Relaxed structures from a DFT study of the etch step (*O)2SnF2 + HF(g) + H2O(g) → (*O)SnF3···*OH + H2O(g) (HF adding across the Sn-O back bond, with H2O as the proton's relay; once the site has reacted with 1 HF; Sn in place of the reacting Si atom; the site also has a dative bond to *OH) on α-cristobalite SiO2(101) with 4.9 single silanols per nm²

They can include metastable forms, forms that only their symmetry keeps from distorting, and reference structures, such as a clean host or a free molecule. Many lattices were held, and may come from another functional. Learned potentials proposed many of the starting structures, and made any amorphous part.

A slab (3 F, 17 H, 63 O, 31 Si and 1 Sn atoms), relaxed in r2SCAN+rVV10 with the first 40 atoms held:
115
Lattice="12.8567 0 0 -2.0524 12.6918 0 0 0 25" pbc="T T F"
H 7.08 2.814 6
H 3.353 5.987 6
H -0.375 9.16 6
H 8.755 12.333 6
H 1.73 0.184 6.474
H 10.859 3.357 6.474
H 7.132 6.53 6.474
H 3.405 9.703 6.474
O 5.86 1.102 7.332
O 2.133 4.275 7.332
O 11.262 7.448 7.332
O 7.535 10.621 7.332
Si 6.589 2.542 7.355
Si 2.862 5.715 7.355
Si -0.866 8.888 7.355
Si 8.264 12.061 7.355
Si 2.254 0.294 7.843
O 9.266 0.518 7.774
Si 11.383 3.467 7.843
O 5.539 3.691 7.774
Si 7.656 6.64 7.843
O 1.812 6.864 7.774
Si 3.929 9.813 7.843
O 10.942 10.037 7.774
O 0 2.816 7.898
O 9.129 5.989 7.898
O 5.402 9.162 7.898
O 1.675 12.335 7.898
Si 5.232 0.017 8.345
O 2.383 1.84 8.29
Si 1.505 3.19 8.345
O 11.512 5.013 8.29
Si 10.634 6.363 8.345
O 7.785 8.186 8.29
Si 6.907 9.536 8.345
O 4.058 11.358 8.29
O 7.806 2.577 8.414
O 4.078 5.75 8.414
O 0.351 8.923 8.414
O 9.48 12.096 8.414
Si 9.105 1.721 8.847
O 10.408 2.671 8.87
Si 5.378 4.894 8.855
O 6.679 5.853 8.861
Si 1.647 8.062 8.853
O 2.953 9.022 8.865
Si 10.781 11.238 8.851
O -0.772 12.191 8.863
O 1.58 3.854 9.812
O 10.664 7.008 9.821
O 6.909 10.173 9.834
O 5.294 0.589 9.851
O 1.442 7.467 10.337
O 10.562 10.677 10.348
O 8.92 1.135 10.362
O 5.214 4.32 10.353
H 5.138 11.776 10.984
O 0.193 2.143 11.195
Si 4.63 0.424 11.326
Si 0.94 3.588 11.262
O 9.202 5.374 11.256
Si 10.018 6.774 11.278
O 5.443 8.547 11.317
Si 6.342 9.875 11.309
O 1.805 11.689 11.37
O 3.583 1.634 11.575
O -0.125 4.744 11.616
O 9.017 7.98 11.647
O 5.383 11.182 11.71
Si 9.098 1.808 11.827
Si 5.284 4.864 11.884
Si 1.491 8.026 11.861
O 0.637 9.394 11.947
Si 10.665 11.234 11.868
O 8.155 3.084 11.956
O 4.419 6.22 11.998
O 9.793 12.601 12.009
O 10.614 2.172 12.207
Si 12.079 1.482 12.309
O 3 8.379 12.299
O -0.684 11.623 12.265
O 5.817 0.539 12.395
O 2.075 3.595 12.408
Si 8.282 4.65 12.383
O 6.782 5.231 12.35
O 11.188 6.742 12.383
Si 4.489 7.775 12.404
O 7.495 9.9 12.407
Si 0.779 10.946 12.399
Si 3.395 2.724 12.765
O 4.673 3.713 12.835
Si -0.369 5.866 12.766
O 0.894 6.877 12.831
Si 8.829 9.075 12.833
O 10.074 10.105 12.852
O 8.619 0.704 12.983
H 9.324 0.191 13.417
Sn 4.842 12.207 13.666
O -0.234 1.82 13.8
O 8.875 4.869 13.863
O 5.114 7.964 13.885
O 1.227 11.15 13.933
H 0.671 1.583 14.043
H 9.824 4.946 14.029
F 3.821 10.568 14.019
O 3.069 2.022 14.186
O -0.731 5.152 14.175
H 2.115 10.832 14.169
O 8.716 8.425 14.295
H -0.316 4.31 14.395
H 4.83 8.761 14.353
H 7.927 7.923 14.521
F 6.387 11.396 14.495
H 3.758 1.527 14.644
F 6.295 0.58 15.146

A slab (3 F, 17 H, 63 O, 31 Si and 1 Sn atoms), relaxed in r2SCAN+rVV10 with the first 40 atoms held:
115
Lattice="12.8567 0 0 -2.0524 12.6918 0 0 0 25" pbc="T T F"
H 7.08 2.814 6
H 3.353 5.987 6
H -0.375 9.16 6
H 8.755 12.333 6
H 1.73 0.184 6.474
H 10.859 3.357 6.474
H 7.132 6.53 6.474
H 3.405 9.703 6.474
O 5.86 1.102 7.332
O 2.133 4.275 7.332
O 11.262 7.448 7.332
O 7.535 10.621 7.332
Si 6.589 2.542 7.355
Si 2.862 5.715 7.355
Si -0.866 8.888 7.355
Si 8.264 12.061 7.355
Si 2.254 0.295 7.843
O 9.267 0.518 7.774
Si 11.383 3.467 7.843
O 5.539 3.691 7.774
Si 7.656 6.64 7.843
O 1.812 6.864 7.774
Si 3.929 9.813 7.843
O 10.941 10.037 7.774
O 0 2.816 7.898
O 9.129 5.989 7.898
O 5.402 9.162 7.898
O 1.675 12.335 7.898
Si 5.232 0.017 8.345
O 2.383 1.84 8.29
Si 1.505 3.19 8.345
O 11.512 5.013 8.29
Si 10.634 6.363 8.345
O 7.785 8.186 8.29
Si 6.907 9.536 8.345
O 4.058 11.358 8.29
O 7.806 2.577 8.414
O 4.078 5.75 8.414
O 0.351 8.923 8.414
O 9.481 12.096 8.414
Si 9.102 1.718 8.848
Si 1.648 8.064 8.849
O 10.411 2.666 8.873
Si 5.376 4.894 8.857
O 6.684 5.841 8.866
O 2.953 9.021 8.867
Si 10.779 11.235 8.851
O -0.772 12.192 8.867
O 5.286 0.648 9.836
O 1.56 3.878 9.801
O 10.697 7.019 9.817
O 6.875 10.177 9.822
O 1.425 7.478 10.334
O 10.577 10.65 10.339
O 8.903 1.148 10.364
O 5.188 4.316 10.36
O 9.385 5.272 11.223
Si 4.675 0.316 11.278
O 0.504 2.053 11.298
Si 1.067 3.566 11.299
Si 10.155 6.698 11.299
O 5.818 8.296 11.322
Si 6.4 9.814 11.327
O 2.043 11.52 11.299
O 3.591 1.428 11.693
O -0.058 4.62 11.747
O 11.146 0.744 11.758
Si 9.664 1.347 11.766
O 3.562 6.975 11.794
Si 2.067 7.577 11.816
O 9.114 7.831 11.76
O -0.153 10.139 11.831
Si -1.638 10.767 11.822
O 7.292 3.81 11.912
Si 5.786 4.397 11.866
O 5.287 10.855 11.852
Si 12.644 1.019 12.308
O 9.68 2.871 12.262
O 2.33 3.688 12.306
Si 8.803 4.23 12.314
O 2.184 9.11 12.319
O 7.707 9.968 12.268
Si 1.336 10.48 12.345
O -1.474 12.312 12.269
O 5.907 0.449 12.413
O 5.829 5.903 12.437
O 11.368 6.695 12.357
Si 5.039 7.321 12.365
Si 3.465 2.648 12.768
O 4.902 3.402 12.811
Si -0.206 5.83 12.83
O 1.127 6.737 12.821
Si 8.924 9.055 12.8
O 10.265 9.967 12.845
O 8.887 0.428 12.931
H 5.935 1.277 12.926
H 9.517 0.127 13.611
Sn 5.187 11.788 13.571
O 12.519 1.615 13.806
O 8.971 4.817 13.816
O 1.305 11.171 13.813
O 5.029 7.952 13.85
H 8.594 5.677 14.039
H 4.495 8.739 14.041
O 3.019 2.041 14.203
O 8.588 8.415 14.248
H 0.463 1.836 14.296
O -0.394 5.274 14.332
F 3.858 10.54 14.313
H 2.091 10.949 14.342
H 3.282 1.141 14.427
H 11.604 4.906 14.564
F 6.675 11.114 14.627
F 6.78 0.52 14.791
H 7.961 8.904 14.793
